Relaxed structures: P42/nmc HfO2(001) on P42/mnm SnO2(100)

6 cells of HfO2(001) on 5 of SnO2(100), with [120] along [012]; the film is strained by +0.5% and −0.6% in the plane and +0.2% along its normal. The learned potential PET-MAD placed the film on the substrate, for up to three pairs of terminations. DFT then relaxed up to 6 Å on each side of the interface, with the rest of the substrate held and the rest of the film rigid, and the same atoms of each slab alone.

The interface (42 Hf, 164 O and 40 Sn atoms), relaxed in r2SCAN+rVV10:
246
Lattice="-6.4097 4.7519 0 -3.2048 -9.5039 0 0 0 50.4" pbc="T T F"
O -3.206 -7.779 6.703
O -6.411 -3.027 6.703
O -3.206 -3.027 6.703
O -6.41 1.725 6.703
O -3.206 1.725 6.703
Sn -4.808 -7.183 7.737
Sn -8.013 -2.431 7.737
Sn -4.808 -2.431 7.737
Sn -1.603 -2.431 7.737
Sn -4.808 2.321 7.737
O -6.41 -6.079 8.597
O -3.205 -6.079 8.597
O -6.41 -1.327 8.597
O -3.205 -1.327 8.597
O -6.41 3.425 8.597
O -8.013 -3.779 9.254
O -4.809 -3.779 9.254
O -1.604 -3.779 9.254
O -4.809 0.973 9.254
O -1.604 0.973 9.254
Sn -3.206 -9.499 10.139
Sn -6.411 -4.747 10.139
Sn -3.206 -4.747 10.139
Sn -6.411 0.005 10.139
Sn -3.206 0.005 10.139
O -8.013 -5.681 11.047
O -4.809 -5.681 11.047
O -8.013 -0.93 11.047
O -4.809 -0.93 11.047
O -1.604 -0.93 11.047
O -3.205 -8.053 11.598
O -6.41 -3.301 11.598
O -3.205 -3.301 11.598
O -6.41 1.451 11.598
O -3.205 1.451 11.598
Sn -4.807 -7.128 12.511
Sn -8.012 -2.376 12.511
Sn -4.807 -2.376 12.511
Sn -1.602 -2.376 12.511
Sn -4.807 2.376 12.511
O -6.41 -6.204 13.435
O -3.205 -6.204 13.435
O -6.41 -1.452 13.435
O -3.205 -1.452 13.435
O -6.41 3.3 13.435
O -8.012 -3.828 13.964
O -4.807 -3.828 13.964
O -1.602 -3.828 13.964
O -4.807 0.923 13.964
O -1.602 0.924 13.964
Sn -6.41 -4.752 14.887
Sn -3.205 -4.752 14.887
Sn -6.41 0 14.887
Sn -3.205 0 14.887
Sn 0 0 14.887
O -8.012 -5.676 15.811
O -4.807 -5.676 15.811
O -8.012 -0.924 15.811
O -4.807 -0.923 15.811
O -1.602 -0.923 15.811
O -3.205 -8.052 16.34
O -6.41 -3.299 16.34
O -3.205 -3.3 16.34
O -6.41 1.452 16.34
O -3.205 1.452 16.34
Sn -4.807 -7.128 17.263
Sn -8.012 -2.376 17.263
Sn -4.807 -2.376 17.263
Sn -1.602 -2.376 17.263
Sn -4.807 2.376 17.263
O -6.41 -6.204 18.187
O -3.205 -6.204 18.187
O -6.41 -1.452 18.187
O -3.205 -1.452 18.187
O -6.41 3.3 18.187
O -8.012 -3.828 18.716
O -4.807 -3.828 18.716
O -1.602 -3.828 18.716
O -4.807 0.923 18.716
O -1.602 0.924 18.716
Sn -6.41 -4.752 19.639
Sn -3.205 -4.752 19.639
Sn -6.41 0 19.639
Sn -3.205 0 19.639
Sn 0 0 19.639
O -1.605 -0.922 20.532
O -8.006 -5.657 20.565
O -4.82 -5.657 20.582
O -8.006 -0.935 20.559
O -4.806 -0.931 20.56
O -6.376 1.48 21.042
O -3.217 -8.062 21.114
O -6.436 -3.318 21.1
O -3.227 -3.329 21.092
O -3.179 1.492 21.09
Sn -1.59 -2.387 21.916
Sn -4.853 -2.409 22.007
Sn -4.779 2.401 21.995
Sn -4.79 -7.072 22.063
Sn -8.023 -2.416 22.058
O -3.215 -1.509 22.84
O -3.151 -6.127 22.898
O -6.433 -1.433 22.929
O -6.407 3.272 22.898
O -6.426 -6.22 23.067
O -1.522 -3.739 23.408
O -4.794 0.876 23.366
O -1.636 0.902 23.411
O -8.034 -3.846 23.576
O -4.864 -3.741 23.572
Sn -3.251 -0.104 24.249
Sn -3.108 -4.564 24.317
Sn -0.108 -0.065 24.339
Sn -6.341 0.044 24.351
Sn -6.379 -4.855 24.644
O -4.451 -5.694 25.171
O -4.856 -1.097 25.312
O -1.769 -1.048 25.257
O -8.245 -5.516 25.529
O -7.886 -0.496 25.499
O -3.331 1.034 25.883
O -6.088 1.469 25.897
O -3.709 -8.532 26.131
O -6.725 -3.263 26.067
O -3.247 -3.61 26.262
O -6.17 -5.831 26.624
Hf -4.479 2.374 26.925
Hf -5.395 -2.039 27.035
Hf -2.015 -0.023 27.133
Hf -7.669 0.996 27.104
Hf -4.281 -5.346 27.215
Hf -8.407 -3.728 27.187
O -2.843 -6.658 27.801
O -1.455 -1.838 27.87
O -6.529 -0.656 27.922
O -4.91 -3.637 28.25
O -8.096 -5.457 28.266
O -3.245 1.241 28.333
O -4.025 -1.274 28.538
O -5.814 1.706 28.586
O -0.734 0.471 28.72
O -2.399 -4.343 28.76
O -7.3 -3.021 28.786
O -5.255 -5.977 28.95
Hf -8.186 -1.384 29.648
Hf -4.97 0.197 29.65
Hf -6.54 3.364 29.638
Hf -6.544 -4.622 29.765
Hf -3.487 -2.935 29.776
Hf -5.061 -7.741 29.883
O -1.812 -2.069 30.628
O -3.339 -6.892 30.715
O -6.572 -0.574 30.664
O -8.192 -5.33 30.789
O -5.008 -3.78 30.834
O -3.473 0.953 30.842
O -4.205 -1.421 31.238
O -5.848 1.839 31.233
O -5.804 -6.194 31.329
O -2.613 -4.484 31.294
O -7.398 -2.949 31.308
O -1.03 0.263 31.298
Hf -4.208 -5.34 32.31
Hf -9.016 -3.756 32.31
Hf -5.811 -2.172 32.31
Hf -2.606 -0.588 32.31
Hf -7.413 0.996 32.31
Hf -4.208 2.58 32.31
O -3.407 -6.923 33.353
O -8.214 -5.339 33.353
O -5.009 -3.755 33.353
O -1.804 -2.172 33.353
O -6.611 -0.588 33.353
O -3.407 0.996 33.353
O -5.809 -6.132 33.855
O -2.605 -4.548 33.855
O -7.412 -2.964 33.855
O -4.207 -1.38 33.855
O -1.002 0.204 33.855
O -5.81 1.788 33.855
Hf -5.009 -7.716 34.897
Hf -6.612 -4.548 34.897
Hf -3.407 -2.964 34.897
Hf -8.214 -1.38 34.897
Hf -5.009 0.204 34.897
Hf -6.612 3.372 34.897
O -3.406 -6.925 35.931
O -8.213 -5.341 35.931
O -5.008 -3.757 35.931
O -1.803 -2.173 35.931
O -6.611 -0.589 35.931
O -3.406 0.995 35.931
O -5.81 -6.132 36.44
O -2.605 -4.548 36.44
O -7.412 -2.964 36.44
O -4.208 -1.38 36.44
O -1.003 0.204 36.44
O -5.81 1.788 36.44
Hf -4.208 -5.34 37.473
Hf -9.016 -3.756 37.473
Hf -5.811 -2.172 37.473
Hf -2.606 -0.588 37.473
Hf -7.413 0.996 37.473
Hf -4.208 2.58 37.473
O -3.399 -6.92 38.49
O -8.207 -5.336 38.49
O -5.002 -3.752 38.49
O -1.797 -2.168 38.49
O -6.604 -0.584 38.49
O -3.399 1 38.49
O -5.807 -6.131 39.087
O -2.603 -4.548 39.087
O -7.41 -2.963 39.087
O -4.205 -1.38 39.087
O -1 0.205 39.087
O -5.807 1.789 39.087
Hf -5.026 -7.724 40.09
Hf -6.628 -4.556 40.09
Hf -3.424 -2.972 40.09
Hf -8.231 -1.388 40.09
Hf -5.026 0.196 40.09
Hf -6.629 3.364 40.09
O -3.416 -6.941 41.059
O -8.223 -5.357 41.059
O -5.018 -3.773 41.059
O -1.814 -2.189 41.059
O -6.621 -0.605 41.059
O -3.416 0.979 41.059
O -5.819 -6.151 41.792
O -2.615 -4.567 41.792
O -7.422 -2.983 41.792
O -4.217 -1.399 41.792
O -1.012 0.185 41.792
O -5.819 1.769 41.792
Hf -4.219 -5.357 42.721
Hf -9.027 -3.773 42.721
Hf -5.822 -2.189 42.721
Hf -2.617 -0.605 42.721
Hf -7.424 0.979 42.721
Hf -4.219 2.563 42.721
O -3.418 -6.941 43.671
O -8.226 -5.357 43.671
O -5.021 -3.773 43.671
O -1.816 -2.189 43.671
O -6.623 -0.606 43.671
O -3.418 0.978 43.671

The strained slab of P42/nmc HfO2(001) alone (42 Hf and 84 O atoms), relaxed in r2SCAN+rVV10:
126
Lattice="-6.4097 4.7519 0 -3.2048 -9.5039 0 0 0 30.72" pbc="T T F"
O -6.448 -6.451 6.584
O -3.244 -4.865 6.584
O -7.449 -2.958 6.6
O -4.244 -1.376 6.602
O -1.04 0.213 6.6
O -6.45 1.474 6.584
Hf -4.877 -5.668 7.494
Hf -1.673 -4.081 7.495
Hf -9.014 -3.736 7.526
Hf -5.81 -2.154 7.527
Hf -2.604 -0.569 7.525
Hf -4.877 2.254 7.495
O -3.774 -7.098 8.427
O -5.389 -3.93 8.405
O -2.183 -2.342 8.408
O -6.982 -0.763 8.423
O -3.78 0.817 8.424
O -5.387 3.993 8.406
O -6.005 -6.226 9.261
O -2.799 -4.638 9.262
O -7.809 -3.154 9.273
O -4.61 -1.573 9.275
O -1.401 0.015 9.273
O -6.005 1.697 9.262
Hf -5.001 -7.714 10.211
Hf -6.613 -4.532 10.202
Hf -3.408 -2.947 10.205
Hf -8.206 -1.379 10.207
Hf -5.002 0.205 10.209
Hf -6.613 3.39 10.203
O -3.421 -6.923 11.2
O -8.225 -5.349 11.191
O -5.021 -3.766 11.191
O -1.816 -2.178 11.192
O -6.628 -0.588 11.199
O -3.422 0.994 11.198
O -5.81 -6.13 11.79
O -2.607 -4.54 11.791
O -7.403 -2.959 11.782
O -4.198 -1.375 11.782
O -0.993 0.212 11.782
O -5.81 1.792 11.791
Hf -4.209 -5.326 12.794
Hf -9.016 -3.742 12.794
Hf -5.811 -2.158 12.794
Hf -2.606 -0.574 12.794
Hf -7.414 1.01 12.794
Hf -4.209 2.594 12.794
O -3.407 -6.91 13.836
O -8.215 -5.326 13.836
O -5.01 -3.742 13.836
O -1.805 -2.158 13.836
O -6.612 -0.574 13.836
O -3.407 1.01 13.836
O -5.81 -6.118 14.339
O -2.605 -4.534 14.339
O -7.412 -2.95 14.339
O -4.208 -1.366 14.339
O -1.003 0.218 14.339
O -5.81 1.802 14.339
Hf -5.01 -7.702 15.381
Hf -6.612 -4.534 15.381
Hf -3.407 -2.95 15.381
Hf -8.215 -1.366 15.381
Hf -5.01 0.218 15.381
Hf -6.612 3.386 15.381
O -3.406 -6.911 16.415
O -8.214 -5.327 16.415
O -5.009 -3.743 16.415
O -1.804 -2.159 16.415
O -6.611 -0.575 16.415
O -3.406 1.009 16.415
O -5.811 -6.119 16.923
O -2.606 -4.535 16.923
O -7.413 -2.951 16.923
O -4.208 -1.367 16.923
O -1.004 0.217 16.923
O -5.811 1.801 16.923
Hf -4.209 -5.326 17.957
Hf -9.016 -3.742 17.957
Hf -5.811 -2.158 17.957
Hf -2.606 -0.574 17.957
Hf -7.414 1.01 17.957
Hf -4.209 2.594 17.957
O -3.4 -6.907 18.974
O -8.207 -5.323 18.974
O -5.002 -3.739 18.974
O -1.798 -2.155 18.974
O -6.605 -0.571 18.974
O -3.4 1.013 18.974
O -5.808 -6.118 19.571
O -2.603 -4.534 19.571
O -7.41 -2.95 19.571
O -4.206 -1.366 19.571
O -1.001 0.218 19.571
O -5.808 1.802 19.571
Hf -5.027 -7.71 20.574
Hf -6.629 -4.543 20.574
Hf -3.424 -2.958 20.574
Hf -8.232 -1.374 20.574
Hf -5.027 0.21 20.574
Hf -6.629 3.377 20.574
O -3.417 -6.927 21.542
O -8.224 -5.343 21.542
O -5.019 -3.759 21.542
O -1.814 -2.175 21.542
O -6.621 -0.591 21.542
O -3.417 0.993 21.542
O -5.82 -6.137 22.276
O -2.615 -4.553 22.276
O -7.423 -2.969 22.276
O -4.218 -1.385 22.276
O -1.013 0.199 22.276
O -5.82 1.783 22.276
Hf -4.22 -5.343 23.204
Hf -9.027 -3.759 23.204
Hf -5.822 -2.175 23.204
Hf -2.618 -0.591 23.204
Hf -7.425 0.993 23.204
Hf -4.22 2.577 23.204
O -3.419 -6.928 24.155
O -8.226 -5.344 24.155
O -5.021 -3.76 24.155
O -1.817 -2.176 24.155
O -6.624 -0.592 24.155
O -3.419 0.992 24.155
